Relaxed structures from a DFT study of the gas-phase addition MoO2Br2 + H2 → MoH(O)(OH)Br2

They can include metastable forms and fragments. Learned potentials proposed many of the starting structures.

A free molecule (2 Br, 2 H, 1 Mo and 2 O atoms, singlet), relaxed in ωB97X-D3(BJ):
7
pbc="F F F"
Mo 0.318 -0.234 0.031
Br 0.806 0.68 -2.16
Br 0.005 0.533 2.317
H 1.207 1.149 0.246
O -1.47 -0.622 -0.274
H -2.205 0.004 -0.337
O 1.34 -1.511 0.177
